Relaxed surfaces of Pt5Sn2 (P4/mmm)

Miller indices refer to the conventional cell with roughly a = 4.1 Å, c = 7.6 Å. A slab's termination, or an adsorbate's site, needn't be the most stable one. Unless it was free, the lattice is the bulk crystal's, which may come from another functional.

A (112) slab (25 Pt and 10 Sn atoms), relaxed in r2SCAN:
35
Lattice="5.6888 0 0 0 9.4892 0 0 0 23.4972" pbc="T T F"
Sn 2.844 1.254 7.129
Sn 2.844 6.008 7.071
Pt 1.385 3.65 7.246
Pt 4.304 3.65 7.246
Pt 0 6.046 7.168
Pt 1.457 8.407 7.321
Pt 4.232 8.407 7.321
Pt 1.43 1.834 9.374
Pt 4.259 1.834 9.374
Sn 0 4.336 9.505
Pt 1.43 6.726 9.543
Pt 4.259 6.726 9.543
Sn 0 9.049 9.451
Pt 2.844 4.285 9.552
Pt 1.422 0.214 11.653
Pt 4.267 0.214 11.653
Pt 0 2.668 11.749
Sn 2.844 2.668 11.749
Sn 2.844 7.413 11.749
Pt 1.422 5.123 11.844
Pt 4.267 5.123 11.844
Pt 2.844 1.052 13.945
Sn 0 1.001 13.992
Sn 0 5.777 14.046
Pt 1.43 8.1 13.954
Pt 4.259 8.1 13.954
Pt 1.43 3.503 14.123
Pt 4.259 3.503 14.123
Pt 1.457 6.419 16.176
Pt 4.232 6.419 16.176
Pt 1.385 1.687 16.251
Pt 4.304 1.687 16.251
Pt 0 8.78 16.329
Sn 2.844 4.083 16.369
Sn 2.844 8.818 16.427

A (001) slab (20 Pt and 8 Sn atoms), relaxed in r2SCAN:
28
Lattice="5.6888 0 0 0 5.6888 0 0 0 29.4699" pbc="T T F"
Sn 0 0 7.301
Pt 1.478 1.478 8.963
Pt 4.211 1.478 8.963
Pt 1.478 4.211 8.963
Pt 4.211 4.211 8.963
Pt 0 0 10.889
Sn 2.844 0 10.896
Sn 0 2.844 10.896
Pt 2.844 2.844 10.998
Pt 1.41 1.41 12.923
Pt 4.279 1.41 12.923
Pt 1.41 4.279 12.923
Pt 4.279 4.279 12.923
Sn 2.844 2.844 14.711
Sn 0 0 14.759
Pt 1.435 1.435 16.547
Pt 4.254 1.435 16.547
Pt 1.435 4.254 16.547
Pt 4.254 4.254 16.547
Pt 0 0 18.472
Sn 2.844 0 18.574
Sn 0 2.844 18.574
Pt 2.844 2.844 18.581
Pt 1.367 1.367 20.507
Pt 4.322 1.367 20.507
Pt 1.367 4.322 20.507
Pt 4.322 4.322 20.507
Sn 2.844 2.844 22.169

A (113) slab (60 Pt and 24 Sn atoms), relaxed in r2SCAN:
84
Lattice="5.6888 0 0 0 22.8471 0 0 0 25.6265" pbc="T T F"
Sn 0 3.01 7.034
Pt 1.405 16.304 7.73
Pt 4.283 16.304 7.73
Pt 1.469 5.144 7.867
Pt 4.22 5.144 7.867
Sn 0 7.47 7.966
Pt 2.844 7.522 7.992
Sn 2.844 18.606 7.996
Pt 0 18.616 8.118
Pt 1.452 20.875 8.589
Pt 4.237 20.875 8.589
Sn 0 11.97 8.801
Sn 2.844 0.33 8.902
Pt 1.386 9.684 8.86
Pt 4.303 9.684 8.86
Pt 1.437 2.62 9.279
Pt 4.252 2.62 9.279
Pt 1.453 14.137 9.437
Pt 4.236 14.137 9.437
Sn 0 16.508 10.037
Pt 2.844 16.498 10.013
Pt 0 4.873 10.21
Sn 2.844 4.976 10.158
Pt 1.421 7.308 10.443
Pt 4.268 7.308 10.443
Pt 1.429 18.883 10.626
Pt 4.26 18.883 10.626
Sn 0 21.218 10.767
Sn 2.844 9.57 11.038
Pt 1.429 0.606 11.231
Pt 4.26 0.606 11.231
Pt 1.408 11.874 11.157
Pt 4.28 11.874 11.157
Sn 2.844 14.262 11.839
Sn 0 2.904 11.95
Pt 2.844 2.966 11.879
Pt 0 14.217 11.963
Pt 1.442 16.642 12.393
Pt 4.247 16.642 12.393
Pt 1.42 5.351 12.59
Pt 4.268 5.351 12.59
Sn 0 7.649 12.707
Sn 2.844 18.923 12.92
Pt 1.424 21.221 13.036
Pt 4.265 21.221 13.036
Pt 1.402 9.93 13.234
Pt 4.286 9.93 13.234
Pt 0 0.759 13.748
Sn 2.844 0.821 13.677
Pt 2.844 12.354 13.663
Sn 0 12.31 13.788
Pt 1.416 3.119 14.395
Pt 4.273 3.119 14.395
Pt 1.436 14.698 14.469
Pt 4.253 14.698 14.469
Sn 0 17.002 14.589
Sn 2.844 5.354 14.86
Pt 1.416 7.689 15
Pt 4.273 7.689 15
Pt 1.424 19.264 15.183
Pt 4.265 19.264 15.183
Pt 2.844 21.699 15.417
Sn 0 21.596 15.469
Pt 0 10.074 15.613
Sn 2.844 10.064 15.59
Pt 1.392 12.435 16.189
Pt 4.297 12.435 16.189
Pt 1.408 1.105 16.348
Pt 4.281 1.105 16.348
Sn 0 3.395 16.724
Sn 2.844 14.602 16.825
Pt 1.458 16.888 16.767
Pt 4.23 16.888 16.767
Pt 1.392 5.697 17.038
Pt 4.297 5.697 17.038
Pt 2.844 7.956 17.508
Sn 0 7.966 17.63
Pt 0 19.05 17.634
Sn 2.844 19.102 17.66
Pt 1.376 21.428 17.759
Pt 4.313 21.428 17.759
Pt 1.439 10.267 17.896
Pt 4.25 10.267 17.896
Sn 2.844 0.715 18.593

A (102) slab (40 Pt and 16 Sn atoms), relaxed in r2SCAN:
56
Lattice="8.0451 0 0 4.0226 11.0638 0 0 0 25.46" pbc="T T F"
Sn 2.011 4.468 7.366
Pt 10.056 7.195 7.441
Pt 2.011 1.814 7.62
Sn 3.987 0.395 8.542
Sn 8.08 0.395 8.542
Pt 4.021 5.891 8.648
Pt 8.046 5.891 8.648
Pt 3.895 8.718 8.588
Pt 8.173 8.718 8.588
Pt 4.09 3.139 8.691
Pt 7.977 3.139 8.691
Sn 6.034 7.418 9.586
Pt 10.056 10.361 9.76
Pt 6.034 4.601 9.89
Pt 6.034 10.117 9.951
Sn 10.056 7.106 10.129
Pt 2.011 4.329 10.272
Pt 4.024 0.513 11.31
Pt 8.044 0.513 11.31
Sn 4.263 3.16 11.326
Sn 7.804 3.16 11.326
Pt 3.772 8.757 11.342
Pt 8.296 8.757 11.342
Pt 4.021 5.849 11.51
Pt 8.046 5.849 11.51
Pt 6.034 7.496 12.421
Pt 2.011 2.183 12.454
Sn 6.034 10.216 12.697
Sn 10.056 10.259 12.763
Pt 6.034 1.915 13.039
Pt 10.056 7.229 13.006
Pt 4.021 3.562 13.95
Pt 8.046 3.562 13.95
Pt 0.251 0.654 14.118
Pt 3.772 0.654 14.118
Sn 4.263 6.251 14.134
Sn 7.804 6.251 14.134
Pt 4.024 8.899 14.15
Pt 8.044 8.899 14.15
Pt 2.011 5.082 15.188
Sn 2.011 2.305 15.331
Pt 10.056 10.359 15.509
Pt 6.034 4.81 15.57
Pt 6.034 10.114 15.7
Sn 6.034 1.994 15.874
Pt 4.021 3.52 16.812
Pt 8.046 3.52 16.812
Pt 4.09 6.273 16.769
Pt 7.977 6.273 16.769
Pt 3.895 0.694 16.872
Pt 8.173 0.694 16.872
Sn 3.987 9.017 16.918
Sn 8.08 9.017 16.918
Pt 10.056 7.598 17.84
Pt 2.011 2.216 18.019
Sn 2.011 4.943 18.094
